Relaxed structures: P-4m2 Ga2AsP(100) [zincblende (110)] on P-4m2 InGaP2(100) [zincblende (110)]

1 cell of Ga2AsP(100) on 1 of InGaP2(100), with [010] along [010]; the film is strained by +2.7% and +1.8% in the plane and −1.1% along its normal. The learned potential PET-MAD placed the film on the substrate, for up to three pairs of terminations. DFT then relaxed up to 6 Å on each side of the interface, with the rest of the substrate held and the rest of the film rigid, and the same atoms of each slab alone.

The strained slab of P-4m2 Ga2AsP(100) [zincblende (110)] alone (6 As, 12 Ga and 6 P atoms), relaxed in r2SCAN+rVV10:
24
Lattice="3.9847 0 0 0 5.7092 0 0 0 35.84" pbc="T T F"
P 1.993 4.248 7.097
Ga 0 5.374 7.633
As 0.002 1.554 9.136
Ga 1.994 3 9.114
Ga 0.002 0.027 11.09
P 1.994 4.371 11.088
As 0.001 1.529 13.022
Ga 1.994 2.981 13.02
Ga 0.004 0.043 14.958
P 1.996 4.386 14.955
As 0.001 1.529 16.893
Ga 1.994 2.981 16.891
Ga 0.004 0.043 18.829
P 1.996 4.386 18.826
As 0.001 1.529 20.764
Ga 1.994 2.981 20.762
Ga 0.004 0.043 22.699
P 1.996 4.386 22.697
Ga 1.997 2.968 24.609
As 0.003 1.5 24.657
P 1.994 4.396 26.544
Ga 0.004 0.046 26.669
Ga 1.988 2.578 28.03
As 3.979 1.395 28.745

The interface (6 As, 18 Ga, 6 In and 18 P atoms), relaxed in r2SCAN+rVV10:
48
Lattice="3.9847 0 0 0 5.7092 0 0 0 60.48" pbc="T T F"
P 3.98 1.449 7.408
Ga 1.989 2.497 8.103
In 0.002 0.016 9.545
P 1.992 4.179 9.72
P 0.002 1.523 11.629
Ga 1.995 2.837 11.694
In 0 0 13.652
P 1.992 4.161 13.652
P 0 1.548 15.644
Ga 1.992 2.855 15.644
In 0 0 17.637
P 1.992 4.161 17.637
P 0 1.548 19.629
Ga 1.992 2.855 19.629
In 0 0 21.621
P 1.992 4.161 21.621
P 0 1.548 23.614
Ga 1.992 2.855 23.614
In 3.984 0.005 25.612
P 1.991 4.164 25.589
P 3.983 1.552 27.61
Ga 1.991 2.857 27.565
P 1.988 4.168 29.537
In 3.981 0.016 29.625
Ga 1.988 2.891 31.523
P 3.979 1.562 31.641
Ga 3.979 0.147 33.534
As 1.987 4.41 33.455
P 3.977 1.558 35.438
Ga 1.986 2.92 35.402
Ga 3.977 0.146 37.347
As 1.984 4.403 37.349
P 3.978 1.55 39.282
Ga 1.986 2.917 39.284
Ga 3.977 0.146 41.218
As 1.984 4.403 41.219
P 3.978 1.55 43.153
Ga 1.986 2.917 43.155
Ga 3.977 0.146 45.088
As 1.984 4.403 45.09
P 3.978 1.55 47.023
Ga 1.986 2.917 47.026
Ga 3.979 0.133 48.935
As 1.985 4.374 48.984
P 3.976 1.561 50.87
Ga 1.986 2.92 50.996
Ga 3.97 5.452 52.356
As 1.977 4.269 53.072

The interface (6 As, 18 Ga, 6 In and 18 P atoms), relaxed in r2SCAN+rVV10:
48
Lattice="3.9847 0 0 0 5.7092 0 0 0 60.48" pbc="T T F"
P 1.987 3.951 7.547
In 3.978 5.305 8.114
P 0.001 1.534 9.687
Ga 1.994 2.845 9.657
P 1.992 4.134 11.687
In 0.001 5.697 11.719
P 0 1.548 13.688
Ga 1.992 2.855 13.688
In 0 0 15.68
P 1.992 4.161 15.68
P 0 1.548 17.672
Ga 1.992 2.855 17.672
In 0 0 19.665
P 1.992 4.161 19.665
P 0 1.548 21.657
Ga 1.992 2.855 21.657
In 0 0 23.649
P 1.992 4.161 23.649
Ga 1.988 2.849 25.622
P 3.979 1.544 25.655
P 1.982 4.162 27.59
In 3.976 0.01 27.672
Ga 1.979 2.883 29.573
P 3.971 1.553 29.69
As 1.975 4.402 31.504
Ga 3.968 0.14 31.584
Ga 1.974 2.91 33.448
P 3.966 1.549 33.491
Ga 3.963 0.139 35.407
As 1.97 4.396 35.391
P 3.96 1.544 37.328
Ga 1.968 2.91 37.331
Ga 3.959 0.14 39.264
As 1.966 4.397 39.266
P 3.96 1.544 41.199
Ga 1.968 2.91 41.202
Ga 3.959 0.14 43.135
As 1.966 4.397 43.137
P 3.96 1.544 45.07
Ga 1.968 2.91 45.072
Ga 3.959 0.14 47.005
As 1.966 4.397 47.007
P 3.959 1.525 48.938
Ga 1.968 2.897 48.935
Ga 3.958 0.148 50.912
As 1.965 4.412 50.888
Ga 1.96 2.534 52.405
P 3.952 1.4 52.933

The strained slab of P-4m2 Ga2AsP(100) [zincblende (110)] alone (6 As, 12 Ga and 6 P atoms), relaxed in r2SCAN+rVV10:
24
Lattice="3.9847 0 0 0 5.7092 0 0 0 35.84" pbc="T T F"
As 1.958 4.252 7.095
Ga 3.95 5.438 7.809
Ga 1.969 2.91 9.172
P 3.959 1.55 9.293
Ga 3.961 0.128 11.229
As 1.968 4.369 11.182
P 3.96 1.544 13.141
Ga 1.968 2.91 13.143
Ga 3.959 0.14 15.076
As 1.966 4.397 15.078
P 3.96 1.544 17.011
Ga 1.968 2.91 17.014
Ga 3.959 0.14 18.947
As 1.966 4.397 18.949
P 3.96 1.544 20.882
Ga 1.968 2.91 20.884
Ga 3.959 0.14 22.818
As 1.966 4.397 22.82
P 3.959 1.525 24.75
Ga 1.968 2.897 24.747
Ga 3.958 0.148 26.725
As 1.965 4.412 26.7
Ga 1.96 2.534 28.217
P 3.952 1.4 28.745
